Relaxed structures: amorphous Ge40S37Se23

A learned potential made each cell by melting and quenching, and DFT then relaxed it at 0 K.

A cell of the glass, with its volume free (Ge40S37Se23), relaxed in r2SCAN+rVV10:
100
Lattice="13.818 0 0 0 13.818 0 0 0 13.818" pbc="T T T"
Se 13.141 6.025 0.12
Se 1.093 9.43 0.087
S 5.896 0.747 0.24
Ge 0.823 2.07 0.649
S 2.19 0.256 0.719
S 9.007 1.91 0.802
Ge 7.979 3.825 0.925
Ge 3.405 8.86 0.916
Ge 11.137 3.006 1.212
S 4.043 11.184 1.319
Se 12.72 1.026 1.365
Ge 1.395 5.567 1.356
Se 6.333 7.784 1.436
S 12.752 11.573 1.434
Se 9.422 5.589 1.564
Ge 10.48 11.75 1.615
Se 9.612 9.619 1.927
Ge 7.179 10.394 2.043
S 1.519 3.549 2.223
Ge 13.542 9.048 2.188
S 6.292 3.857 2.494
Ge 7.686 13.327 2.794
Ge 6.424 6.204 3.118
S 1.104 6.934 3.096
S 10.011 13.308 3.075
S 1.421 10.387 3.392
Ge 3.011 8.408 3.561
Ge 7.022 1.951 3.83
Ge 9.671 4.789 3.846
S 9.139 2.716 4.405
S 4.577 6.314 4.353
Se 11.826 4.976 4.648
Ge 4.881 12.792 4.558
Se 8.204 6.508 4.732
S 3.898 3.131 4.8
Se 1.179 1.126 4.956
Se 5.034 10.344 5.246
S 7.224 12.996 5.157
S 12.642 12.129 5.283
Ge 0.376 10.543 5.385
Se 12.88 8.611 5.727
Ge 4.95 4.774 5.994
Ge 6.658 1.199 6.336
S 11.524 1.182 6.305
Ge 3.043 1.757 6.302
Ge 13.468 0.071 6.407
S 2.726 7.973 6.481
S 4.48 0.036 6.711
Se 9.291 9.958 6.696
Ge 7.381 5.102 6.929
Se 0.866 5.261 6.88
Ge 3.527 10.022 7.005
S 1.686 11.271 7.031
Ge 11.845 4.175 7.131
Ge 0.611 7.592 7.182
Se 6.364 7.405 7.546
Ge 3.136 4.999 7.743
S 11.266 6.411 7.709
S 9.476 3.106 8.099
Ge 10.385 1.101 8.239
S 8.748 13.4 8.173
Se 2.9 2.719 8.44
Se 0.656 0.216 8.534
Ge 8.641 8.528 8.545
Ge 9.744 11.435 8.479
S 11.958 11.335 8.806
Se 4.615 10.218 9.078
S 6.301 4.12 9.261
S 0.089 8.223 9.282
Ge 5.791 6.28 9.608
Ge 12.314 6.64 9.645
Se 3.423 6.217 9.821
Ge 8.914 6.287 9.838
Ge 12.748 13.133 9.859
S 8.593 10.355 10.098
S 11.331 0.964 10.244
S 13.462 4.778 10.166
Ge 8.42 3.603 10.344
S 7.638 1.394 10.838
Ge 2.807 10.341 10.811
S 7.116 7.215 11.119
Se 10.695 7.008 11.379
Se 4.284 12.495 11.559
S 4.025 2.239 11.706
Se 0.175 12.889 11.858
S 12.145 9.633 12.11
Ge 6.209 2.144 12.307
Ge 12.97 4.202 12.272
S 0.985 2.94 12.429
S 4.279 9.021 12.412
Ge 9.816 9.637 12.392
Ge 1.132 7.298 12.497
S 11.046 3.306 12.639
Se 6.703 4.416 12.851
Ge 12.392 11.613 13.017
Ge 3.869 0.552 13.133
Se 10.125 12.38 13.067
Ge 5.096 10.99 13.244
S 7.239 10.862 13.533
S 2.898 6.172 13.699

A cell of the glass, with its volume free (Ge40S37Se23), relaxed in r2SCAN+rVV10:
100
Lattice="13.9512 0 0 0 13.9512 0 0 0 13.9512" pbc="T T T"
S 11.255 5.021 0.212
Se 12.668 11.017 0.322
Ge 5.877 3.243 0.867
S 10.988 1.282 0.974
Ge 8.748 1.513 1.116
Se 5.586 11.473 1.103
Se 8.243 3.799 1.305
S 5.182 5.511 1.446
Ge 11.768 3.284 1.608
S 13.823 7.607 1.647
Ge 4.188 9.65 1.627
Ge 8.014 10.117 1.622
Se 1.994 10.6 1.73
Se 0.155 2.95 1.751
Ge 12.287 9.212 1.82
Se 10.133 8.338 2.053
S 7.702 0.402 2.764
Ge 6.73 7.428 2.891
Ge 8.619 12.271 3.007
Se 3.599 0.109 3.075
Se 13.846 13.319 3.065
S 4.765 8.533 3.428
Ge 2.044 12.298 3.351
S 10.988 3.686 3.611
S 12.727 9.804 4
S 5.843 3.686 4.125
Ge 12.731 5.137 4.22
Ge 12.442 12.035 4.44
S 2.268 3.323 4.51
Ge 3.954 5.085 4.483
Ge 10.363 8.977 4.543
Se 6.97 11.325 4.594
Se 10.36 13.057 4.554
Ge 3.026 1.286 5.077
S 7.151 7.158 5.342
Se 2.468 11.122 5.386
Se 11.229 6.883 5.481
Ge 8.969 5.525 5.907
S 1.163 0.705 6.218
Ge 5.782 3.216 6.257
Se 12.847 3.679 6.363
S 1.088 6.212 6.512
Se 4.73 1.156 6.716
Ge 7.919 11.498 6.687
S 12.878 12.038 6.656
Ge 1.097 12.49 6.671
Se 3.909 8.397 6.788
Ge 1.417 3.824 6.95
S 4.408 4.903 6.968
Ge 5.718 6.931 7.15
S 8.094 13.654 7.302
Se 7.825 3.177 7.395
S 9.811 10.479 7.464
Ge 13.074 5.719 7.734
S 0.478 8.896 7.909
S 9.055 6.57 8.104
S 6.566 10.495 8.18
Ge 2.277 7.327 8.339
Ge 10.062 13.472 8.769
Se 12.885 1.083 9.047
Se 1.748 12.131 9.008
Ge 8.502 10.378 9.3
Ge 6.888 4.254 9.431
Ge 11.1 6.348 9.423
Ge 7 6.779 9.359
S 10.949 4.005 9.581
Se 0.615 4.804 9.602
Ge 7.106 13.803 9.639
Ge 0.344 10.145 9.671
S 8.932 1.379 9.8
S 2.491 1.54 10.051
Ge 0.781 0.162 10.164
Ge 12.947 3.243 10.192
S 5.439 2.763 10.319
Se 12.166 10.864 10.418
S 8.833 12.245 10.49
S 8.965 8.766 10.727
Se 5.663 10.319 11.296
S 8.167 4.305 11.425
S 1.112 9.344 11.611
S 4.781 5.752 11.765
Ge 9.519 2.222 11.978
Ge 2.904 0.788 12.147
S 13.093 2.421 12.277
Ge 6.024 3.825 12.271
Ge 12.94 9.663 12.34
Ge 7.543 9.497 12.368
Se 1.007 13.259 12.36
S 4.858 13.824 12.423
S 11.81 7.752 12.527
Ge 4.172 11.594 12.914
Se 1.111 5.665 13.031
S 7.961 0.864 13.092
S 2.854 2.564 13.498
Ge 0.763 3.383 13.46
Ge 5.217 6.858 13.605
S 8.845 10.822 13.558
S 7.327 7.662 13.691
S 3.625 8.394 13.795
Ge 12.988 6.4 13.902

A cell of the glass, with its volume free (Ge40S37Se23), relaxed in r2SCAN+rVV10:
100
Lattice="13.7445 0 0 0 13.7445 0 0 0 13.7445" pbc="T T T"
Ge 4.895 3.932 0.019
S 13.497 13.057 0.101
Ge 9.237 1.883 0.338
S 3.317 4.903 1.151
Se 6.415 2.746 1.34
Ge 13.162 3.849 1.265
S 10.192 6.857 1.353
Se 1.355 2.504 1.466
Ge 12.477 7.007 1.536
S 11.618 2.222 1.568
Ge 4.235 12.532 1.647
Ge 13.433 0.867 1.669
S 2.547 11.059 1.768
Ge 7.707 4.957 1.895
Ge 4.283 6.885 2.013
S 10.412 12.85 2.095
S 13.187 10.327 2.168
S 6.127 12.13 2.69
S 3.455 0.51 2.872
Ge 9.993 8.09 3.202
S 7.927 9.03 3.17
Ge 12.173 11.978 3.191
S 8.953 3.469 3.272
Se 12.863 5.105 3.292
Se 2.174 6.846 3.383
S 5.9 5.784 3.636
Ge 12.413 8.798 3.699
S 13.475 13.734 3.738
Ge 5.862 0.437 3.839
Ge 10.631 4.55 4.215
S 4.822 9.223 4.334
Ge 6.552 7.78 4.411
Ge 2.615 13.018 4.808
Se 10.031 6.625 5.143
Ge 3.048 8.068 5.15
Se 8.633 0.296 5.169
Se 11.422 10.895 5.166
S 11.544 3.135 5.724
Se 2.224 1.59 5.94
S 4.901 13.03 5.879
S 1.519 9.443 6.001
Ge 13.387 8.078 6.127
S 5.728 2.725 6.34
Se 0.473 5.78 6.515
Se 7.359 7.436 6.651
Ge 13.141 12.132 6.665
Ge 7.712 1.77 6.85
S 3.792 6.681 6.767
Ge 4.316 1.145 6.98
S 8.464 10.57 6.987
Ge 8.976 12.732 7.174
S 8.453 3.785 7.404
Ge 10.665 3.897 7.624
Ge 5.287 8.108 7.578
S 4.761 10.227 7.554
Ge 0.161 1.97 7.651
Se 11.208 13.517 7.711
S 10.916 6.058 8.12
S 7.68 0.255 8.495
Ge 12.092 8.772 8.511
S 13.229 10.846 8.66
Ge 9.535 9.545 8.751
Ge 0.254 5.727 8.912
Se 1.433 3.521 9.213
S 4.929 4.63 9.236
Se 4.097 0.791 9.309
S 0.371 0.423 9.479
S 11.35 2.885 9.496
Se 1.895 7.546 9.501
Ge 4.244 10.208 9.858
Se 5.492 7.867 10.017
Ge 12.132 12.627 9.961
S 8.529 5.706 10.128
S 9.513 11.359 10.126
Ge 8.026 7.923 10.194
Ge 5.008 2.735 10.345
Ge 11.727 5.469 10.289
S 6.139 11.504 10.325
Ge 13.47 2.339 10.716
Ge 4.026 5.837 11.02
Se 12.198 8.14 11.037
Se 7.22 2.292 11.075
Ge 0.804 8.538 11.385
Se 1.362 10.865 11.686
Ge 7.807 4.453 11.835
S 3.652 2.951 12.139
Se 10.388 0.531 12.219
Ge 9.168 10.578 12.21
S 8.417 8.485 12.33
Ge 5.871 11.528 12.492
S 6.085 5.621 12.758
S 9.551 4.042 13.129
Se 4.944 9.452 13.216
S 11.171 10.57 13.176
Se 4.458 13.312 13.16
Se 13.05 5.439 13.341
Ge 2.647 10.012 13.533
S 7.858 11.848 13.479
Se 1.593 7.878 13.563
Ge 11.262 12.725 13.736

A cell of the glass, with its volume free (Ge40S37Se23), relaxed in r2SCAN+rVV10:
100
Lattice="13.7685 0 0 0 13.7685 0 0 0 13.7685" pbc="T T T"
S 13.171 0.595 0.516
Se 6.706 11.539 0.53
Ge 11.224 13.237 0.595
S 6.796 7.953 0.87
Ge 13.636 6.478 1.077
Ge 7.491 4.125 1.321
Se 11.747 5.156 1.416
S 13.346 8.685 1.437
S 5.59 2.95 1.451
Se 3.546 8.76 1.513
Ge 8.707 0.764 1.913
Ge 7.464 9.808 1.959
Ge 3.22 12.494 2.061
Se 2.624 1.018 2.312
Se 9.781 9.762 2.268
S 9.06 2.963 2.435
S 1.318 5.402 2.442
Ge 6.849 6.346 2.414
Ge 1.464 9.317 2.418
Ge 13.357 3.572 2.482
Ge 5.761 12.183 2.579
S 1.264 11.542 2.705
Se 10.548 13.416 2.874
S 6.825 0.35 3.119
S 4.865 5.979 3.429
S 6.395 10.425 3.838
S 7.813 7.473 4.191
Ge 1.832 0.97 4.526
S 11.563 7.474 4.545
S 1.352 8.526 4.511
S 13.395 0.528 4.669
S 12.145 3.932 4.679
Ge 1.797 6.107 4.699
S 4.876 2.385 5.06
Ge 7.139 2.785 5.219
Ge 9.173 5.704 5.342
Ge 5.84 6.797 5.308
S 1.771 3.051 5.404
Ge 13.074 6.024 5.387
Ge 2.988 10.052 5.421
S 9.817 10.451 5.74
Ge 13.414 2.446 5.825
S 2.734 13.376 6.011
Ge 13.303 10.677 6.068
Se 6.937 5.015 6.506
Ge 11.325 8.746 6.53
S 9.775 0.379 6.649
Ge 4.553 0.803 6.559
Ge 4.2 8.172 6.689
Se 6.208 12.916 6.742
Ge 7.583 1.067 7.17
S 1.486 10.553 7.153
S 9.94 3.688 7.313
S 9.499 7.155 7.289
Ge 10.076 11.937 7.363
Se 3.261 6.121 7.453
Se 13.047 5.949 7.786
S 12.294 11.882 7.92
Se 13.099 2.152 8.156
Ge 10.764 5.533 8.258
Se 5.6 9.183 8.368
Se 3.863 1.862 8.584
Ge 10.55 1.827 8.659
Ge 0.044 13.511 8.999
S 8.816 11.699 9.106
S 7.62 1.195 9.472
Se 6.306 4.729 9.609
S 11.054 8.789 9.743
Ge 5.785 2.406 9.864
Ge 3.813 6.321 9.878
Se 2.291 4.364 10.016
Se 1.86 8.86 9.969
Ge 4.003 9.888 9.98
S 3.814 12.143 9.993
Se 10.622 5.235 10.594
Ge 10.599 11.04 10.555
S 12.241 0.011 10.76
Ge 10.02 7.479 11.143
S 7.759 7.56 11.068
S 1.879 0.778 11.396
Ge 2.12 12.297 11.477
Ge 7.048 5.552 11.72
Ge 0.871 9.971 11.918
S 5.489 1.851 12.012
S 13.157 3.314 11.998
Se 5.069 9.254 12.007
Ge 13.564 1.124 12.139
Ge 1.362 4.37 12.133
Se 8.702 10.555 12.15
Se 0.832 6.611 12.685
Se 4.993 5.822 12.934
Se 8.58 4.272 12.978
S 10.819 7.725 13.229
Ge 3.131 9.884 13.207
Ge 4.639 3.509 13.271
Se 9.258 0.414 13.38
S 3.52 12.215 13.566
Ge 10.25 9.844 13.716
S 12.019 11.272 13.672
S 2.475 3.296 13.762

A cell of the glass, with its volume free (Ge40S37Se23), relaxed in r2SCAN+rVV10:
100
Lattice="13.8297 0 0 0 13.8297 0 0 0 13.8297" pbc="T T T"
Ge 10.913 0.485 0.044
S 9.583 9.499 0.003
S 1.582 9.892 0.104
Se 2.034 13.536 0.088
S 11.405 6.426 0.154
S 12.245 12.61 0.586
Se 6.06 0.291 0.676
Ge 13.567 6.454 0.674
S 2.885 3.105 0.772
Ge 8.048 12.382 0.811
S 8.16 5.685 1.102
S 4.408 6.138 1.113
Ge 10.702 8.141 1.411
Ge 2.112 11.612 1.424
Ge 0.508 8.583 1.58
Se 10.419 2.02 1.735
Ge 2.15 1.304 1.859
S 6.526 8.859 1.994
Ge 4.173 4.203 2.238
Se 12.34 9.614 2.289
S 4.128 11.141 2.261
S 13.675 5.094 2.446
Se 13.764 1.744 2.51
S 6.117 3.181 2.458
Ge 13.047 13.312 2.53
Ge 4.979 13.188 2.58
Ge 7.618 7.065 2.751
Ge 9.486 0.19 3.081
S 0.781 11.833 3.2
Se 2.005 8.143 3.378
Se 9.772 7.565 3.494
S 3.5 0.717 3.558
Ge 1.336 5.908 3.923
Se 9.265 3.903 4.145
S 11.499 13.098 4.096
Se 6.774 12.881 4.161
Ge 6.936 4.093 4.348
Se 3.153 4.451 4.344
S 6.405 6.295 4.438
Ge 9.357 1.695 5.153
Ge 12.452 7.166 5.356
S 10.127 10.105 5.638
Ge 12.227 11.168 5.632
Se 5.139 9.685 5.774
S 1.054 0.433 5.914
S 5.939 2.95 5.943
S 0.448 5.766 5.932
Ge 2.427 12.314 5.879
Se 11.64 2.322 6.09
Ge 6.007 11.85 6.165
S 10.812 6.189 6.757
Ge 13.036 0.607 7.104
Ge 7.635 1.816 7.067
S 4.518 13.189 7.203
Ge 1.724 8.583 7.337
Se 13.053 8.836 7.302
S 8.696 3.899 7.55
Ge 9.065 10.225 7.547
S 11.749 12.625 7.5
Se 4.834 6.583 7.606
S 7.725 12.037 7.611
S 7.923 8.306 7.939
Ge 5.731 8.787 7.894
Se 1.709 11.11 8.026
Se 2.343 3.955 8.437
Ge 10.821 3.426 8.471
Ge 11.617 7.18 8.561
Ge 3.668 1.91 9.037
S 13.672 1.449 9.097
Ge 3.744 12.113 9.236
Ge 3.315 5.88 9.299
Ge 12.724 11.092 9.308
Se 9.897 1.094 9.41
Ge 7.691 5.025 9.375
S 13.027 5.621 9.426
Se 6.068 2.814 9.508
S 10.255 10.488 9.451
S 4.987 10.052 9.615
S 2.034 7.767 9.732
Ge 12.023 0.659 10.4
Ge 10.377 8.266 10.532
Se 6.471 13.419 10.544
Ge 7.17 11.058 10.667
S 9.536 4.658 10.78
Ge 0.124 6.978 10.883
S 12.529 12.523 11.182
Ge 4.927 3.51 11.406
S 4.022 5.554 11.386
S 3.474 1.791 11.515
Se 12.688 8.873 11.479
Ge 9.265 2.499 11.584
Se 6.539 7.451 12.198
Ge 4.68 13.353 12.184
Se 11.894 2.114 12.316
Se 0.963 5.622 12.663
S 9.196 13.353 12.841
S 6.415 3.611 13.026
S 6.539 10.929 13.024
Ge 6.263 5.704 13.781
Ge 7.392 9.005 13.774

A cell of the glass, with its volume free (Ge40S37Se23), relaxed in r2SCAN+rVV10:
100
Lattice="13.8261 0 0 0 13.8261 0 0 0 13.8261" pbc="T T T"
Ge 1.488 12.355 0.311
S 6.676 4.652 0.43
Ge 0.364 9.327 0.36
S 1.069 4.017 0.483
Ge 4.492 1.02 0.754
Ge 7.538 2.635 0.84
S 10.995 13.404 0.832
S 3.613 6.794 0.94
Ge 1.692 5.912 1.512
S 13.552 11.16 1.501
Se 13.688 7.443 1.714
Ge 9.102 7.724 1.664
S 3.994 2.897 1.819
S 6.854 7.862 1.884
Se 0.485 0.937 1.976
Se 4.234 12.865 1.972
Ge 11.948 0.969 2.303
Ge 7.132 5.682 2.343
S 9.325 5.738 2.707
S 10.403 9.246 2.671
S 11.336 3.091 2.751
Se 7.6 2.052 3.14
S 8.784 12.653 3.088
Ge 3.914 6.971 3.277
Ge 5.364 2.764 3.57
S 2.226 5.333 3.599
Se 2.606 9.713 3.684
Ge 9.264 10.696 3.92
Ge 0.328 10.886 4.036
Se 5.82 5.056 4.249
Ge 0.288 0.661 4.343
Se 11.837 13.761 4.446
Se 6.961 10.111 4.542
Ge 4.35 13.171 4.454
Ge 6.938 12.751 4.567
Ge 12.147 3.267 4.864
Se 12.221 5.743 5.003
S 4.409 1.589 5.155
Se 1.678 12.845 5.165
S 0.462 2.692 5.272
S 10.661 10.934 5.641
S 9.05 7.675 5.837
Ge 0.835 6.632 5.875
Ge 2.662 9.333 5.993
S 3.687 7.35 6.276
S 0.398 9.187 6.351
Ge 10.454 6.19 6.636
S 9.185 4.383 6.695
Ge 10.821 2.873 6.919
S 7.299 12.661 6.904
Ge 9.625 9.512 7.031
Ge 7.329 10.462 6.967
S 3.547 10.866 7.313
Se 9.79 0.842 7.487
S 3.634 4.243 7.72
S 6.574 2.449 7.807
S 0.863 6.167 8.222
Se 13.321 12.418 8.166
Ge 3.067 6.346 8.283
Ge 5.302 9.758 8.257
Se 12.565 3.373 8.449
Ge 13.552 10.144 8.399
S 11.314 6.739 8.619
Ge 11.316 8.998 8.78
Ge 5.485 4.039 8.922
Se 6.699 6.079 8.937
Ge 8.311 1.83 9.088
Se 3.062 0.316 9.372
Ge 4.911 7.565 9.512
S 1.356 9.391 9.771
S 5.584 11.307 9.857
Ge 0.522 0.107 9.958
S 8.214 8.819 10.085
S 10.118 12.03 10.131
S 7.257 0.306 10.325
Se 9.076 3.703 10.342
Ge 11.408 3.295 10.538
Se 1.244 3.172 10.58
Ge 13.654 7.692 10.68
Ge 10.123 9.85 10.795
Ge 3.269 1.952 11.03
Se 5.076 3.496 11.198
Ge 6.647 9.914 11.217
Ge 2.354 11.143 11.261
Se 11.939 1.208 11.542
Ge 8.708 12.972 11.58
Se 5.065 8.206 11.821
S 0.418 12.327 11.779
Se 1.722 6.775 11.923
Se 12.084 5.079 11.986
Ge 0.629 4.718 12.253
S 12.832 9.271 12.423
Se 7.508 11.334 12.936
S 2.941 0.839 12.976
Ge 10.09 0.758 12.988
Ge 10.597 9.823 13.274
S 9.703 7.669 13.39
S 6.468 1.083 13.52
S 2.385 9.988 13.49
S 9.573 2.776 13.791
